Relaxed structures: R-3m RbDyO2(10-14) on Fd-3m La2Zr2O7(110)

3 cells of RbDyO2(10-14) on 1 of La2Zr2O7(110), with [20-2-1] along [1-10]; the film is strained by +3.7% and +0.2% in the plane and −0.8% along its normal. The learned potential PET-MAD placed the film on the substrate, for up to three pairs of terminations. DFT then relaxed up to 6 Å on each side of the interface, with the rest of the substrate held and the rest of the film rigid, and the same atoms of each slab alone.

The interface (24 Dy, 20 La, 118 O, 24 Rb and 20 Zr atoms), relaxed in r2SCAN+rVV10:
206
Lattice="7.6252 0 0 0 10.7837 0 0 0 53.76" pbc="T T F"
O 1.7 8.136 7.064
O 5.925 8.134 7.07
La 3.809 9.623 7.292
Zr 0 9.255 7.39
O 1.493 0.008 7.617
O 6.132 0.007 7.616
O 3.814 0.68 8.937
O 3.813 5.228 9.147
La 1.927 6.744 9.07
La 5.697 6.744 9.064
O 3.81 8.34 9.103
Zr 1.81 1.202 9.233
Zr 5.815 1.199 9.232
O 0 2.134 9.158
O 0 5.549 9.216
O 0.003 8.571 9.223
O 2.254 2.711 10.609
O 5.368 2.712 10.605
O 1.597 10.747 10.755
O 6.027 10.748 10.757
Zr 3.811 4.118 10.916
La 7.624 4.053 10.91
La 3.812 9.314 11.145
Zr 0 9.361 11.136
O 2.242 5.39 11.419
O 5.381 5.387 11.425
O 1.597 8.108 11.397
O 6.028 8.105 11.393
O 3.813 0 12.955
La 1.906 1.348 12.955
La 5.719 1.348 12.955
O 0 2.696 12.955
O 3.813 3.158 12.955
O 0 5.854 12.955
Zr 1.906 6.74 12.955
Zr 5.719 6.74 12.955
O 3.813 7.626 12.955
O 0 10.322 12.955
O 2.233 5.392 14.534
O 5.392 5.392 14.534
O 1.579 8.088 14.534
O 6.046 8.088 14.534
La 0 4.044 14.861
Zr 3.813 4.044 14.861
Zr 0 9.436 14.861
La 3.813 9.436 14.861
O 1.579 0 15.188
O 6.046 0 15.188
O 2.233 2.696 15.188
O 5.392 2.696 15.188
O 3.813 0.462 16.768
Zr 1.906 1.348 16.768
Zr 5.719 1.348 16.768
O 0 2.234 16.768
O 3.813 4.93 16.768
O 0 5.392 16.768
La 1.906 6.74 16.768
La 5.719 6.74 16.768
O 3.813 8.088 16.768
O 0 8.55 16.768
O 1.579 0 18.347
O 6.046 0 18.347
O 2.233 2.696 18.347
O 5.392 2.696 18.347
La 0 4.044 18.674
Zr 3.813 4.044 18.674
Zr 0 9.436 18.674
La 3.813 9.436 18.674
O 2.233 5.392 19.001
O 5.392 5.392 19.001
O 1.579 8.088 19.001
O 6.046 8.088 19.001
O 3.813 0 20.58
La 1.906 1.348 20.58
La 5.719 1.348 20.58
O 0 2.696 20.58
O 3.813 3.158 20.58
O 0 5.854 20.58
Zr 1.906 6.74 20.58
Zr 5.719 6.74 20.58
O 3.813 7.626 20.58
O 0 10.322 20.58
O 2.25 5.397 22.121
O 5.38 5.397 22.148
O 1.583 8.104 22.139
O 6.046 8.118 22.103
La 3.845 9.307 22.377
Zr 7.617 9.371 22.471
La 0.001 4.062 22.615
Zr 3.81 4.111 22.648
O 1.654 10.735 22.795
O 2.212 2.719 22.895
O 6.018 10.767 22.881
O 5.409 2.727 22.964
Zr 1.841 1.216 24.292
La 1.907 6.83 24.33
O 3.858 8.253 24.342
O 7.567 8.569 24.325
Zr 5.823 1.26 24.385
O 3.768 5.146 24.423
O 0.04 5.449 24.427
La 5.712 6.73 24.434
O 0.031 2.188 24.503
O 3.817 0.926 24.753
O 1.465 0.044 25.922
O 6.087 0.099 26.112
O 1.766 8.142 26.312
Zr 0.042 9.322 26.32
La 3.824 9.556 26.315
O 5.851 8.04 26.409
Rb 1.132 4.021 26.767
O 7.434 9.437 28.312
O 7.238 5.741 28.43
Rb 2.048 0.882 28.519
O 7.261 2.346 28.452
Dy 5.95 0.622 28.573
Dy 5.909 7.463 28.598
O 4.308 9.508 28.621
Dy 5.806 4.045 28.742
Rb 2.052 7.142 28.668
O 4.428 2.209 28.821
O 4.427 5.854 28.869
O 5.774 0.432 30.786
O 5.752 7.687 30.835
O 5.743 4.042 30.89
Rb 0.535 9.441 31.019
Dy 4.277 9.448 31.047
Dy 4.239 2.244 31.101
Rb 0.525 2.333 31.083
Rb 0.496 5.746 31.105
Dy 4.243 5.851 31.122
O 2.814 0.462 31.331
O 2.82 7.652 31.348
O 2.824 4.05 31.376
O 4.207 2.253 33.376
O 4.207 5.848 33.376
O 4.207 9.443 33.376
Dy 2.723 0.458 33.622
Rb 6.534 0.46 33.623
Dy 2.723 4.053 33.622
Rb 6.534 4.054 33.623
Dy 2.723 7.647 33.622
Rb 6.534 7.649 33.623
O 1.234 2.259 33.868
O 1.234 5.854 33.868
O 1.234 9.448 33.868
O 2.626 0.456 35.909
O 2.626 4.051 35.909
O 2.626 7.645 35.909
Dy 1.142 2.255 36.155
Rb 4.953 2.257 36.157
Dy 1.142 5.85 36.155
Rb 4.953 5.852 36.157
Dy 1.142 9.444 36.155
Rb 4.953 9.446 36.157
O 7.279 0.462 36.402
O 7.279 4.056 36.402
O 7.279 7.651 36.402
O 1.045 2.253 38.443
O 1.045 5.848 38.443
O 1.045 9.443 38.443
Rb 3.372 0.46 38.69
Dy 7.186 0.458 38.689
Rb 3.372 4.054 38.69
Dy 7.186 4.053 38.689
Rb 3.372 7.649 38.69
Dy 7.186 7.647 38.689
O 5.698 2.259 38.935
O 5.698 5.854 38.935
O 5.698 9.448 38.935
O 7.09 0.456 40.977
O 7.09 4.051 40.977
O 7.09 7.645 40.977
Rb 1.791 2.257 41.224
Dy 5.605 2.255 41.223
Dy 5.605 5.85 41.223
Rb 1.791 5.852 41.224
Rb 1.791 9.446 41.224
Dy 5.605 9.444 41.223
O 4.117 0.462 41.469
O 4.117 4.056 41.469
O 4.117 7.651 41.469
O 5.522 2.257 43.515
O 5.522 5.852 43.515
O 5.522 9.446 43.515
Rb 0.157 0.458 43.785
Dy 4.085 0.458 43.787
Rb 0.157 4.053 43.785
Dy 4.085 4.053 43.787
Rb 0.157 7.647 43.785
Dy 4.085 7.647 43.787
O 2.557 2.256 43.992
O 2.557 5.85 43.992
O 2.557 9.445 43.992
O 3.93 0.455 46.043
O 3.93 4.05 46.043
O 3.93 7.644 46.043
Dy 2.367 2.256 46.148
Dy 2.367 5.851 46.148
Dy 2.367 9.445 46.148
O 1.011 0.454 46.4
O 1.011 4.049 46.4
O 1.011 7.643 46.4
Rb 6.215 2.254 46.665
Rb 6.215 5.848 46.665
Rb 6.215 9.443 46.665

The strained slab of R-3m RbDyO2(10-14) alone (24 Dy, 48 O and 24 Rb atoms), relaxed in r2SCAN+rVV10:
96
Lattice="7.6252 0 0 0 10.7837 0 0 0 32" pbc="T T F"
Rb 2.134 0.459 6.83
Rb 2.136 4.053 6.828
Rb 2.135 7.648 6.83
O 7.315 2.256 7.054
O 7.315 5.851 7.053
O 7.315 9.445 7.054
Dy 5.963 0.46 7.298
Dy 5.963 4.054 7.298
Dy 5.963 7.649 7.298
O 4.413 2.256 7.389
O 4.413 5.851 7.39
O 4.413 9.445 7.39
O 5.777 0.46 9.439
O 5.777 4.054 9.439
O 5.777 7.649 9.439
Dy 4.25 2.256 9.648
Dy 4.25 5.851 9.648
Dy 4.25 9.446 9.648
Rb 0.546 2.258 9.666
Rb 0.547 5.851 9.666
Rb 0.545 9.446 9.667
O 2.816 0.46 9.896
O 2.817 4.054 9.896
O 2.816 7.649 9.896
O 4.216 2.255 11.949
O 4.216 5.85 11.949
O 4.216 9.445 11.949
Dy 2.732 0.46 12.195
Rb 6.543 0.462 12.196
Dy 2.732 4.055 12.195
Rb 6.543 4.056 12.196
Dy 2.732 7.649 12.195
Rb 6.543 7.651 12.196
O 1.243 2.261 12.441
O 1.243 5.856 12.441
O 1.243 9.45 12.441
O 2.635 0.458 14.483
O 2.635 4.053 14.483
O 2.635 7.647 14.483
Dy 1.151 2.257 14.729
Rb 4.962 2.259 14.73
Dy 1.151 5.852 14.729
Rb 4.962 5.854 14.73
Dy 1.151 9.447 14.729
Rb 4.962 9.448 14.73
O 7.288 0.464 14.975
O 7.288 4.058 14.975
O 7.288 7.653 14.975
O 1.054 2.255 17.016
O 1.054 5.85 17.016
O 1.054 9.445 17.016
Rb 3.381 0.462 17.264
Dy 7.195 0.46 17.262
Rb 3.381 4.056 17.264
Dy 7.195 4.055 17.262
Dy 7.195 7.649 17.262
Rb 3.381 7.651 17.264
O 5.707 2.261 17.509
O 5.707 5.856 17.509
O 5.707 9.45 17.509
O 7.099 0.458 19.55
O 7.099 4.053 19.55
O 7.099 7.647 19.55
Rb 1.8 2.259 19.797
Dy 5.614 2.257 19.796
Rb 1.8 5.854 19.797
Dy 5.614 5.852 19.796
Rb 1.8 9.448 19.797
Dy 5.614 9.447 19.796
O 4.126 0.464 20.043
O 4.126 4.058 20.043
O 4.126 7.653 20.043
O 5.531 2.259 22.089
O 5.531 5.854 22.089
O 5.531 9.448 22.089
Rb 0.166 0.46 22.358
Dy 4.094 0.46 22.361
Rb 0.166 4.055 22.358
Dy 4.094 4.055 22.361
Rb 0.166 7.649 22.358
Dy 4.094 7.649 22.361
O 2.566 2.258 22.566
O 2.566 5.852 22.566
O 2.566 9.447 22.566
O 3.939 0.457 24.616
O 3.939 4.052 24.616
O 3.939 7.647 24.616
Dy 2.376 2.258 24.722
Dy 2.376 5.853 24.722
Dy 2.376 9.447 24.722
O 1.02 0.456 24.973
O 1.02 4.051 24.973
O 1.02 7.646 24.973
Rb 6.224 2.256 25.238
Rb 6.224 5.85 25.238
Rb 6.224 9.445 25.238
